Relaxed structures: I4/mcm TiSb2(110) on Fm-3m HfN(100)

3 cells of TiSb2(110) on 8 of HfN(100), with [1-10] along [010]; the film is strained by +4.0% and −4.4% in the plane and +0.1% along its normal. The learned potential PET-MAD placed the film on the substrate, for up to three pairs of terminations. DFT then relaxed up to 6 Å on each side of the interface, with the rest of the substrate held and the rest of the film rigid, and the same atoms of each slab alone.

The interface (48 Hf, 48 N, 36 Sb and 18 Ti atoms), relaxed in r2SCAN+rVV10:
150
Lattice="-6.3839 6.3839 0 -3.192 -9.5759 0 0 0 40.32" pbc="T T F"
N -6.377 -6.384 6.738
N -3.185 -6.384 6.738
N -9.569 -3.192 6.738
N -6.377 -3.192 6.738
N -3.185 -3.192 6.738
N -6.377 0 6.738
N -3.185 0 6.738
N -6.377 3.192 6.738
Hf -4.783 -7.98 6.939
Hf -7.975 -4.788 6.939
Hf -4.783 -4.788 6.939
Hf -7.975 -1.596 6.939
Hf -4.783 -1.596 6.939
Hf -1.591 -1.596 6.939
Hf -7.975 1.596 6.939
Hf -4.783 1.596 6.939
N -4.784 -7.98 9.077
Hf -3.19 -6.385 9.099
N -7.976 -4.788 9.077
N -4.784 -4.788 9.077
Hf -6.382 -3.193 9.099
Hf -3.19 -3.193 9.099
N -7.976 -1.597 9.077
N -4.784 -1.597 9.077
N -1.592 -1.597 9.077
Hf -6.382 -0.001 9.099
Hf -3.19 -0.001 9.099
N -7.976 1.595 9.077
N -4.784 1.595 9.077
Hf -6.382 3.191 9.099
Hf -3.19 3.191 9.099
Hf -6.382 6.383 9.099
N -3.192 -6.384 11.351
Hf -4.788 -4.788 11.351
Hf -1.596 -4.788 11.351
N -6.384 -3.192 11.351
N -3.192 -3.192 11.351
Hf -7.98 -1.596 11.351
Hf -4.788 -1.596 11.351
Hf -1.596 -1.596 11.351
N -6.384 0 11.351
N -3.192 0 11.351
N 0 0 11.351
Hf -4.788 1.596 11.351
Hf -1.596 1.596 11.351
N -6.384 3.192 11.351
N -3.192 3.192 11.351
Hf -4.788 4.788 11.351
N -4.786 -4.789 13.549
N -7.981 -1.593 13.548
N -4.787 -1.595 13.54
N -1.595 -1.597 13.548
N -4.79 1.598 13.547
N -4.787 -7.978 13.557
Hf -3.2 -6.388 13.649
N -7.98 -4.784 13.555
N -1.597 -4.788 13.553
Hf -6.389 -3.197 13.642
Hf -3.189 -3.193 13.636
Hf -6.383 0.005 13.636
Hf -3.188 0.007 13.643
Hf -0.001 0.001 13.644
Hf -3.192 3.192 13.643
Hf -6.376 3.199 13.652
Hf -4.783 -7.973 15.844
Hf -7.979 -4.786 15.84
Hf -4.793 -4.796 15.827
Hf -1.598 -4.788 15.834
Hf -7.992 -1.598 15.827
Hf -4.792 -1.598 15.813
Hf -1.581 -1.586 15.828
Hf -4.781 1.613 15.827
N -3.188 -3.19 15.929
N -6.385 0.005 15.93
N -3.191 -9.572 16.005
N -6.381 -6.381 16.005
N -3.188 -6.377 16.005
N -6.387 -3.192 15.971
N -3.19 0.005 15.979
N -6.386 3.193 16.003
N -4.791 -4.734 18.008
N -7.93 -1.589 18.008
N -4.797 -1.605 17.992
N -1.627 -1.593 18.002
N -4.79 1.57 17.997
N -7.955 -4.763 18.076
N -1.595 -4.786 18.131
Hf -6.38 -3.186 18.146
Hf -3.182 -3.193 18.127
Hf -6.386 0.012 18.129
Hf -3.204 -0.01 18.134
N -1.618 1.574 18.086
Hf -3.221 -6.41 18.246
Hf -6.356 3.223 18.208
Hf -6.376 -6.387 18.282
Hf -0.004 0.003 18.284
Sb -4.628 -5.859 20.944
Sb -5.575 -0.348 20.947
Sb -3.528 -2.446 20.956
Sb -9.014 -1.578 20.951
Sb -4.656 2.804 20.957
Sb -6.726 4.838 20.965
Sb -6.612 -3.488 21.835
Sb -2.362 0.753 22.151
Sb -7.741 1.778 22.374
Ti -4.048 -4.152 23.204
Ti -7.272 -0.907 23.196
Ti -6.217 -6.208 23.269
Ti -9.332 -3.107 23.297
Ti -1.95 -1.972 23.28
Ti -5.091 1.198 23.297
Sb -3.558 -6.822 24.149
Sb -4.622 -1.487 24.154
Sb -5.652 3.857 24.181
Sb -5.703 -4.547 25.582
Sb -2.391 -3.662 25.602
Sb -7.662 -2.566 25.586
Sb -1.459 -0.307 25.607
Sb -6.793 0.743 25.601
Sb -3.428 1.672 25.604
Sb -3.511 -6.767 27.018
Sb -4.575 -1.447 27.018
Sb -5.639 3.873 27.018
Ti -6.172 -6.233 27.962
Ti -4.042 -4.107 27.958
Ti -9.362 -3.043 27.958
Ti -1.916 -1.977 27.962
Ti -7.236 -0.913 27.962
Ti -5.106 1.213 27.958
Sb -6.698 -3.57 28.92
Sb -2.442 0.686 28.92
Sb -7.762 1.75 28.92
Sb -4.491 -5.777 30.29
Sb -3.589 -2.425 30.29
Sb -8.909 -1.361 30.29
Sb -5.555 -0.457 30.29
Sb -4.653 2.895 30.29
Sb -6.619 4.863 30.29
Sb -6.704 -3.573 31.91
Sb -2.448 0.683 31.91
Sb -7.768 1.747 31.91
Ti -6.164 -6.229 32.568
Ti -4.042 -4.099 32.568
Ti -9.362 -3.035 32.568
Ti -1.908 -1.973 32.568
Ti -7.228 -0.909 32.568
Ti -5.106 1.221 32.568
Sb -3.505 -6.76 33.61
Sb -4.569 -1.44 33.61
Sb -5.633 3.88 33.61

The strained slab of I4/mcm TiSb2(110) alone (36 Sb and 18 Ti atoms), relaxed in r2SCAN+rVV10:
54
Lattice="-6.3839 6.3839 0 -3.192 -9.5759 0 0 0 25.92" pbc="T T F"
Sb -4.72 -5.779 6.556
Sb -3.647 -2.657 6.572
Sb -8.962 -1.586 6.573
Sb -5.795 -0.47 6.554
Sb -4.714 2.656 6.572
Sb -6.863 4.85 6.554
Sb -6.512 -3.382 7.921
Sb -2.254 0.875 7.917
Sb -7.571 1.941 7.92
Ti -6.215 -6.116 8.972
Ti -3.932 -4.144 8.993
Ti -9.251 -3.08 8.99
Ti -1.961 -1.858 8.975
Ti -7.28 -0.796 8.976
Ti -4.995 1.174 8.992
Sb -3.573 -6.827 9.848
Sb -4.638 -1.508 9.849
Sb -5.701 3.813 9.848
Sb -5.696 -4.54 11.324
Sb -2.343 -3.613 11.324
Sb -7.664 -2.55 11.324
Sb -1.438 -0.282 11.324
Sb -6.758 0.781 11.324
Sb -3.406 1.708 11.324
Sb -3.508 -6.757 12.738
Sb -4.572 -1.437 12.738
Sb -5.636 3.883 12.738
Ti -6.17 -6.223 13.681
Ti -4.039 -4.097 13.678
Ti -9.359 -3.033 13.678
Ti -1.914 -1.967 13.681
Ti -7.234 -0.903 13.681
Ti -5.103 1.223 13.678
Sb -6.696 -3.56 14.639
Sb -2.44 0.696 14.639
Sb -7.76 1.76 14.639
Sb -4.488 -5.767 16.01
Sb -3.586 -2.415 16.009
Sb -8.906 -1.351 16.009
Sb -5.552 -0.447 16.01
Sb -4.65 2.905 16.009
Sb -6.616 4.873 16.01
Sb -6.701 -3.563 17.63
Sb -2.445 0.693 17.63
Sb -7.765 1.757 17.63
Ti -6.161 -6.219 18.288
Ti -4.039 -4.089 18.288
Ti -9.359 -3.025 18.288
Ti -1.905 -1.963 18.288
Ti -7.225 -0.899 18.288
Ti -5.103 1.231 18.288
Sb -3.503 -6.75 19.33
Sb -4.567 -1.43 19.33
Sb -5.631 3.89 19.33

The interface (48 Hf, 48 N, 36 Sb and 18 Ti atoms), relaxed in r2SCAN+rVV10:
150
Lattice="-6.3839 6.3839 0 -3.192 -9.5759 0 0 0 40.32" pbc="T T F"
N -6.377 -6.384 6.755
N -3.185 -6.384 6.755
N -9.569 -3.192 6.755
N -6.377 -3.192 6.755
N -3.185 -3.192 6.755
N -6.377 0 6.755
N -3.185 0 6.755
N -6.377 3.192 6.755
Hf -4.783 -7.98 6.956
Hf -7.975 -4.788 6.956
Hf -4.783 -4.788 6.956
Hf -7.975 -1.596 6.956
Hf -4.783 -1.596 6.956
Hf -1.591 -1.596 6.956
Hf -7.975 1.596 6.956
Hf -4.783 1.596 6.956
N -4.784 -7.98 9.094
Hf -3.19 -6.385 9.115
N -7.976 -4.788 9.094
N -4.784 -4.788 9.094
Hf -6.382 -3.193 9.115
Hf -3.19 -3.193 9.115
N -7.976 -1.597 9.094
N -4.784 -1.597 9.094
N -1.592 -1.597 9.094
Hf -6.382 -0.001 9.115
Hf -3.19 -0.001 9.115
N -7.976 1.595 9.094
N -4.784 1.595 9.094
Hf -6.382 3.191 9.115
Hf -3.19 3.191 9.115
Hf -6.382 6.383 9.115
N -3.192 -6.384 11.367
Hf -4.788 -4.788 11.367
Hf -1.596 -4.788 11.367
N -6.384 -3.192 11.367
N -3.192 -3.192 11.367
Hf -7.98 -1.596 11.367
Hf -4.788 -1.596 11.367
Hf -1.596 -1.596 11.367
N -6.384 0 11.367
N -3.192 0 11.367
N 0 0 11.367
Hf -4.788 1.596 11.367
Hf -1.596 1.596 11.367
N -6.384 3.192 11.367
N -3.192 3.192 11.367
Hf -4.788 4.788 11.367
N -4.791 -7.974 13.563
N -4.79 -4.792 13.574
N -1.595 -4.783 13.574
N -7.973 -1.595 13.571
N -4.796 -1.596 13.572
N -1.594 -1.602 13.564
Hf -3.197 0.004 13.648
N -4.789 1.598 13.572
N -4.788 4.786 13.571
Hf -6.38 6.38 13.649
Hf -3.192 -6.382 13.651
Hf -6.385 -3.197 13.661
Hf -3.194 -3.194 13.652
Hf -6.384 0.005 13.66
Hf -6.38 3.191 13.661
Hf -3.196 3.194 13.661
Hf -7.978 -4.781 15.848
Hf -4.793 1.589 15.85
Hf -4.777 -4.773 15.861
Hf -1.609 -4.804 15.863
Hf -7.998 -1.593 15.862
Hf -4.771 -1.596 15.863
Hf -1.6 -1.588 15.851
Hf -1.594 1.591 15.85
N -3.201 -6.382 16.008
N -6.384 -3.185 15.985
N -3.185 -3.192 16.006
N -6.385 -0.006 15.987
N -3.194 0.006 16
N -6.384 3.19 15.964
N -3.195 3.195 15.963
N -6.383 6.38 15.999
N -8.035 -1.601 18.033
N -4.734 -1.589 18.038
N -1.608 -1.554 17.995
N -1.583 1.558 17.992
N -7.982 -4.772 18.127
N -4.772 -4.75 18.085
N -1.613 -4.828 18.081
N -4.79 1.581 18.124
Hf -6.391 -6.371 18.164
Hf -6.373 -3.166 18.191
Hf -3.144 -3.175 18.248
Hf -6.397 -0.028 18.196
Hf -3.175 0.008 18.22
Hf -0.017 -0.003 18.215
Hf -6.382 3.181 18.165
Hf -3.241 -6.402 18.253
Sb -5.327 -6.879 20.793
Sb -1.125 -2.751 20.789
Sb -6.41 -1.619 20.779
Ti -2.727 -7.513 21.825
Ti -3.715 -2.114 21.835
Ti -1.626 -0.025 21.78
Ti -5.873 -4.213 21.9
Ti -6.966 0.969 21.897
Ti -4.827 3.168 21.882
Sb -3.227 -4.815 22.599
Sb -8.552 -3.762 22.618
Sb -4.28 0.522 22.613
Sb -4.367 -7.935 24.145
Sb -2.083 -1.689 24.149
Sb -6.346 -5.959 24.161
Sb -5.422 -2.598 24.174
Sb -7.414 -0.642 24.173
Sb -6.49 2.718 24.161
Sb -3.229 -4.813 25.567
Sb -8.551 -3.755 25.566
Sb -4.288 0.516 25.564
Ti -2.693 -7.472 26.508
Ti -5.887 -4.278 26.512
Ti -3.757 -2.152 26.508
Ti -1.632 -0.022 26.512
Ti -6.951 1.042 26.512
Ti -4.821 3.168 26.508
Sb -5.351 -6.937 27.452
Sb -1.095 -2.681 27.452
Sb -6.415 -1.617 27.452
Sb -3.144 -9.142 28.872
Sb -2.243 -5.802 28.872
Sb -7.563 -4.738 28.872
Sb -4.208 -3.822 28.872
Sb -3.307 -0.482 28.872
Sb -5.272 1.498 28.872
Sb -5.356 -6.948 30.328
Sb -1.1 -2.692 30.328
Sb -6.42 -1.628 30.328
Ti -2.697 -7.466 31.191
Ti -5.875 -4.287 31.187
Ti -3.761 -2.146 31.191
Ti -1.619 -0.031 31.187
Ti -6.939 1.033 31.187
Ti -4.825 3.174 31.191
Sb -3.203 -4.797 32.324
Sb -8.523 -3.733 32.324
Sb -4.267 0.523 32.324
Sb -4.276 -8.009 33.601
Sb -6.422 -5.862 33.593
Sb -5.34 -2.689 33.601
Sb -2.166 -1.606 33.593
Sb -7.486 -0.542 33.593
Sb -6.404 2.63 33.601

The strained slab of I4/mcm TiSb2(110) alone (36 Sb and 18 Ti atoms), relaxed in r2SCAN+rVV10:
54
Lattice="-6.3839 6.3839 0 -3.192 -9.5759 0 0 0 25.92" pbc="T T F"
Sb -5.354 -6.941 6.414
Sb -1.098 -2.685 6.414
Sb -6.418 -1.621 6.414
Ti -2.695 -7.472 7.586
Ti -5.886 -4.281 7.587
Ti -3.759 -2.152 7.586
Ti -1.629 -0.025 7.587
Ti -6.949 1.039 7.587
Ti -4.823 3.168 7.586
Sb -3.225 -4.811 8.345
Sb -8.545 -3.747 8.345
Sb -4.289 0.509 8.345
Sb -4.368 -7.923 9.88
Sb -6.34 -5.956 9.881
Sb -5.432 -2.603 9.88
Sb -2.084 -1.7 9.881
Sb -7.404 -0.636 9.881
Sb -6.496 2.716 9.88
Sb -3.228 -4.813 11.3
Sb -8.548 -3.749 11.3
Sb -4.292 0.507 11.3
Ti -2.693 -7.472 12.237
Ti -5.888 -4.278 12.241
Ti -3.757 -2.152 12.237
Ti -1.632 -0.022 12.241
Ti -6.952 1.042 12.241
Ti -4.821 3.168 12.237
Sb -5.352 -6.938 13.181
Sb -1.096 -2.682 13.181
Sb -6.416 -1.618 13.181
Sb -3.144 -9.142 14.601
Sb -2.243 -5.802 14.6
Sb -7.563 -4.738 14.6
Sb -4.208 -3.822 14.601
Sb -3.307 -0.482 14.6
Sb -5.272 1.498 14.601
Sb -5.356 -6.948 16.057
Sb -1.1 -2.692 16.057
Sb -6.42 -1.628 16.057
Ti -2.697 -7.466 16.919
Ti -5.875 -4.287 16.916
Ti -3.761 -2.146 16.919
Ti -1.619 -0.031 16.916
Ti -6.939 1.033 16.916
Ti -4.825 3.174 16.919
Sb -3.204 -4.797 18.053
Sb -8.524 -3.733 18.053
Sb -4.268 0.523 18.053
Sb -4.277 -8.01 19.33
Sb -6.422 -5.862 19.322
Sb -5.341 -2.69 19.33
Sb -2.166 -1.606 19.322
Sb -7.486 -0.542 19.322
Sb -6.405 2.63 19.33
